Relaxed structures: P4/nmm SrTiN2(001) on F-43m GaAs(100)

2 cells of SrTiN2(001) on 2 of GaAs(100), with [1-10] along [001]; the film is strained by +3.0% and +3.0% in the plane and −1.9% along its normal. The learned potential PET-MAD placed the film on the substrate, for up to three pairs of terminations. DFT then relaxed up to 6 Å on each side of the interface, with the rest of the substrate held and the rest of the film rigid, and the same atoms of each slab alone.

The interface (16 As, 16 Ga, 24 N, 12 Sr and 12 Ti atoms), relaxed in r2SCAN+rVV10:
80
Lattice="3.9949 3.9949 0 -3.9949 3.9949 0 0 0 56" pbc="T T F"
Ga -3.994 3.994 6.508
As -0.006 2.286 6.603
As -0.003 5.702 6.602
Ga 1.994 1.995 8.11
Ga 1.993 5.991 8.109
As -2 3.992 9.558
As 1.999 3.991 9.557
Ga 0 0 10.965
Ga 0 3.995 10.965
As 0 1.998 12.378
As 0 5.992 12.378
Ga -1.998 1.998 13.79
Ga 1.998 1.998 13.79
As -1.998 3.995 15.203
As 1.997 3.995 15.203
Ga 0 0 16.615
Ga 0 3.995 16.615
As 0 1.998 18.027
As 0 5.992 18.027
Ga -1.998 1.998 19.44
Ga 1.998 1.998 19.44
As -1.998 3.995 20.852
As 1.997 3.995 20.852
Ga 0 0 22.266
Ga 0 3.996 22.261
As -0.002 2.001 23.669
As -0.002 5.99 23.671
Ga -1.999 1.999 25.078
Ga 1.995 1.999 25.078
As -2.227 3.996 26.556
As 2.219 3.996 26.556
Ga -0.004 4.001 27.415
Sr -1.996 2 29.226
Sr 1.993 2.003 29.228
N -0.006 4.007 29.346
N -0.009 0.023 29.544
Ti -0.006 4.009 31.243
Ti -0.008 0.014 31.274
N -0.009 2.048 31.881
N -1.976 4.009 31.907
N 1.958 4.009 31.904
N -0.009 5.969 31.874
Ti -2.005 2.012 32.519
Ti 1.989 2.011 32.519
N -2.006 2.012 34.328
N 1.989 2.011 34.328
Sr -0.009 0.014 34.398
Sr -0.009 4.009 34.398
Sr -2.007 2.012 36.888
Sr 1.988 2.012 36.888
N -0.008 0.015 36.958
N -0.008 4.01 36.958
Ti -0.009 0.015 38.773
Ti -0.009 4.009 38.773
N -0.009 2.013 39.417
N -2.006 4.01 39.413
N 1.989 4.01 39.413
N -0.009 6.008 39.417
Ti -2.006 2.012 40.056
Ti 1.989 2.012 40.056
Sr -0.009 0.014 41.94
N -2.006 2.012 41.87
N 1.989 2.011 41.87
Sr -0.009 4.009 41.94
Sr -2.007 2.012 44.43
Sr 1.988 2.012 44.43
N -0.008 0.015 44.501
N -0.008 4.01 44.501
Ti -0.008 0.016 46.315
Ti -0.008 4.011 46.315
N -0.01 2.015 46.952
N -2.008 4.012 46.951
N 1.987 4.012 46.951
N -0.01 6.01 46.952
Ti -2.004 2.014 47.587
Ti 1.991 2.014 47.587
N -2.005 2.01 49.39
N 1.99 2.01 49.39
Sr 0 0.018 49.492
Sr 0 4.013 49.492

The strained slab of P4/nmm SrTiN2(001) alone (24 N, 12 Sr and 12 Ti atoms), relaxed in r2SCAN+rVV10:
48
Lattice="3.9949 3.9949 0 -3.9949 3.9949 0 0 0 33.6" pbc="T T F"
Sr -2 2.01 6.745
Sr 1.994 2.011 6.745
N -0.01 0.013 6.823
N -0.008 4.006 6.823
Ti -0.008 0.012 8.618
Ti -0.008 4.008 8.618
N -0.009 2.01 9.262
N -2.007 4.008 9.261
N 1.988 4.008 9.261
N -0.009 6.005 9.261
Ti -2.006 2.01 9.907
Ti 1.988 2.01 9.907
N -2.007 2.01 11.713
N 1.988 2.01 11.713
Sr -0.01 0.013 11.783
Sr -0.01 4.008 11.783
N -0.009 0.013 14.344
Sr -2.008 2.011 14.274
Sr 1.987 2.011 14.274
N -0.009 4.008 14.344
Ti -0.01 0.013 16.158
Ti -0.01 4.008 16.158
N -0.01 2.011 16.802
N -2.007 4.008 16.799
N 1.988 4.008 16.799
N -0.01 6.006 16.802
Ti -2.007 2.011 17.441
Ti 1.988 2.011 17.441
Sr -0.01 0.013 19.325
N -2.007 2.01 19.256
N 1.988 2.01 19.256
Sr -0.01 4.008 19.325
Sr -2.008 2.011 21.816
Sr 1.987 2.011 21.816
N -0.009 0.013 21.886
N -0.009 4.008 21.886
Ti -0.009 0.015 23.7
Ti -0.009 4.01 23.7
N -0.011 2.014 24.337
N -2.009 4.011 24.336
N 1.986 4.011 24.336
N -0.011 6.009 24.337
Ti -2.005 2.012 24.972
Ti 1.99 2.012 24.972
N -2.006 2.008 26.775
N 1.989 2.008 26.775
Sr -0.001 0.016 26.878
Sr -0.001 4.011 26.878

The interface (16 As, 16 Ga, 24 N, 12 Sr and 12 Ti atoms), relaxed in r2SCAN+rVV10:
80
Lattice="3.9949 3.9949 0 -3.9949 3.9949 0 0 0 60.48" pbc="T T F"
As 0.002 5.972 7.885
Ga -1.498 5.989 9.671
Ga 1.494 5.989 9.677
As -1.999 3.994 10.997
As 1.998 3.991 10.998
Ga 0 0.022 12.43
Ga -0.001 3.974 12.429
As 0 1.998 13.845
As 0 5.992 13.845
Ga -1.998 1.998 15.257
Ga 1.998 1.998 15.257
As -1.998 3.995 16.67
As 1.997 3.995 16.67
Ga 0 0 18.082
Ga 0 3.995 18.082
As 0 1.998 19.495
As 0 5.992 19.495
Ga -1.998 1.998 20.907
Ga 1.998 1.998 20.907
As -1.998 3.995 22.32
As 1.997 3.995 22.32
Ga 0 0 23.732
Ga 0 3.995 23.732
As -0.003 2.008 25.096
As -0.002 5.978 25.187
Ga -1.927 2.004 26.556
Ga 1.922 2.003 26.555
As -2.056 4 27.991
As 2.045 4 27.989
Ga -0.007 7.002 29.224
Ga -0.005 4.45 29.27
As 0.016 2.465 30.72
Sr -1.942 4.708 32.287
Sr 1.954 4.709 32.283
N 0.004 6.835 32.538
N -0.002 2.841 32.565
Ti 0.001 6.81 34.323
Ti 0.001 2.797 34.38
N 0 0.836 35.005
N -1.993 2.821 35.006
N 1.993 2.821 35.005
N -0.001 4.804 34.985
Ti -1.994 4.815 35.621
Ti 1.994 4.815 35.621
N -1.998 4.816 37.432
N 1.997 4.816 37.432
Sr -0.001 2.819 37.502
Sr -0.001 6.814 37.502
Sr -1.999 4.817 39.992
Sr 1.996 4.817 39.992
N 0 2.819 40.062
N 0 6.814 40.062
Ti -0.001 2.819 41.877
Ti -0.001 6.814 41.877
N -0.001 0.822 42.521
N -1.998 2.819 42.517
N 1.997 2.819 42.517
N -0.001 4.817 42.521
Ti -1.998 4.817 43.16
Ti 1.997 4.817 43.16
Sr -0.001 2.819 45.044
N -1.998 4.816 44.974
N 1.997 4.816 44.974
Sr -0.001 6.814 45.044
Sr -1.999 4.817 47.534
Sr 1.996 4.817 47.534
N 0 2.819 47.605
N 0 6.814 47.605
Ti 0 2.821 49.419
Ti 0 6.816 49.419
N -0.002 0.825 50.056
N -2 2.822 50.055
N 1.995 2.822 50.055
N -0.002 4.82 50.056
Ti -1.996 4.818 50.691
Ti 1.999 4.818 50.691
N -1.996 4.814 52.494
N 1.999 4.814 52.494
Sr 0.008 2.822 52.596
Sr 0.008 6.817 52.596
